Relaxed surfaces of Ir3Mo5 (Amm2)

Miller indices refer to the conventional cell with roughly a = 4.5 Å, b = 5.6 Å, c = 9.6 Å. A slab's termination, or an adsorbate's site, needn't be the most stable one. Unless it was free, the lattice is the bulk crystal's, which may come from another functional.

A (100) slab (9 Ir and 15 Mo atoms), relaxed in r2SCAN with the first 8 atoms held:
24
Lattice="5.5517 0 0 -2.7758 4.8276 0 0 0 25.7691" pbc="T T F"
Mo 1.393 2.396 11.766
Mo 4.158 2.396 11.766
Ir 0 4.782 11.766
Ir 2.776 4.782 11.766
Ir 0 1.623 14.003
Mo 2.776 1.679 14.003
Mo -1.417 4.045 14.003
Mo 1.417 4.045 14.003
Ir 2.776 0.012 7.347
Ir 0 0 7.381
Mo -1.379 2.435 7.408
Mo 1.379 2.435 7.408
Ir 0 1.668 9.502
Mo 2.776 1.725 9.485
Mo -1.406 4.079 9.488
Mo 1.406 4.079 9.488
Mo 1.416 2.415 16.282
Mo 4.136 2.415 16.282
Ir 0 4.81 16.272
Ir 2.776 4.802 16.26
Ir 0 1.615 18.416
Mo -1.383 4.015 18.36
Mo 1.383 4.015 18.36
Mo 2.776 1.592 18.532

A (001) slab (9 Ir and 15 Mo atoms), relaxed in r2SCAN with the first 8 atoms held:
24
Lattice="4.4757 0 0 0 5.5517 0 0 0 27.3948" pbc="T T F"
Ir 0 0 12.118
Ir 0 2.776 12.118
Mo 2.238 1.359 12.855
Mo 2.238 4.192 12.855
Mo 0 1.382 14.503
Mo 0 4.169 14.503
Mo 2.238 0 15.221
Ir 2.238 2.776 15.277
Ir 0 0 7.381
Ir 0 2.776 7.396
Mo 2.238 1.403 8.05
Mo 2.238 4.149 8.05
Mo 0 1.395 9.669
Mo 0 4.157 9.669
Ir 2.238 0 10.433
Mo 2.238 2.776 10.404
Ir 0 2.776 16.942
Ir 0 0 16.969
Mo 2.238 1.441 17.697
Mo 2.238 4.111 17.697
Mo 0 1.418 19.292
Mo 0 4.134 19.292
Ir 2.238 0 19.998
Mo 2.238 2.776 20.037

A (011) slab (9 Ir and 15 Mo atoms), relaxed in r2SCAN with the first 8 atoms held:
24
Lattice="4.4757 0 0 0 5.5687 0 0 0 27.4435" pbc="T T F"
Ir 2.238 1.395 12.103
Mo 2.238 4.157 12.123
Mo 0 0.029 12.925
Ir 0 2.841 12.934
Mo 2.238 2.802 14.48
Mo 2.238 5.531 14.481
Ir 0 1.457 15.341
Mo 0 4.22 15.322
Mo 2.238 1.329 7.427
Ir 2.238 4.184 7.411
Ir 0 0.144 8.105
Mo 0 2.911 8.167
Mo 2.238 2.671 9.647
Mo 2.238 5.544 9.691
Mo 0 1.392 10.513
Ir 0 4.209 10.497
Mo 2.238 1.438 16.914
Ir 2.238 4.212 16.952
Ir 0 0.131 17.74
Mo 0 2.831 17.76
Mo 2.238 0.05 19.245
Mo 2.238 2.727 19.37
Mo 0 1.471 20.042
Ir 0 4.294 20.031

A (122) slab (15 Ir and 25 Mo atoms), relaxed in r2SCAN with the first 8 atoms held:
40
Lattice="5.5687 0 0 -2.7673 10.1631 0 0 0 23.4199" pbc="T T F"
Ir -0.039 3.931 11.545
Mo 2.772 3.936 11.537
Ir -1.423 9.013 11.546
Mo 1.383 9.022 11.529
Mo -0.001 1.228 11.847
Mo 2.839 1.228 11.848
Mo -1.356 6.286 11.891
Ir 1.407 6.296 11.873
Mo 1.526 0.991 7.448
Ir 4.136 1.34 7.408
Mo -0.019 6.138 7.408
Ir 2.671 6.285 7.436
Mo 0.143 3.542 7.494
Ir -1.393 8.49 7.634
Mo 2.715 3.655 7.669
Mo 1.415 8.773 7.709
Ir -0.001 0.022 9.421
Ir 4.161 5.055 9.414
Mo 1.397 5.093 9.493
Mo 0.044 10.14 9.452
Mo 0.108 7.431 9.645
Ir 1.403 2.371 9.684
Mo 2.81 7.469 9.727
Mo 4.196 2.35 9.764
Ir 1.325 2.819 13.701
Mo 4.159 2.872 13.672
Ir -0.066 7.896 13.682
Mo 2.799 7.93 13.737
Mo 0.017 5.178 13.94
Mo 1.377 0.095 13.957
Ir 4.145 0.062 14.018
Mo 2.828 5.181 14.01
Mo -0.039 1.378 15.714
Ir 2.742 1.733 15.715
Mo -1.389 6.465 15.732
Ir 1.299 6.823 15.746
Mo 1.368 4.112 15.964
Mo -0.188 9.193 15.993
Ir 4.338 3.889 16.075
Mo 2.86 8.949 16.115
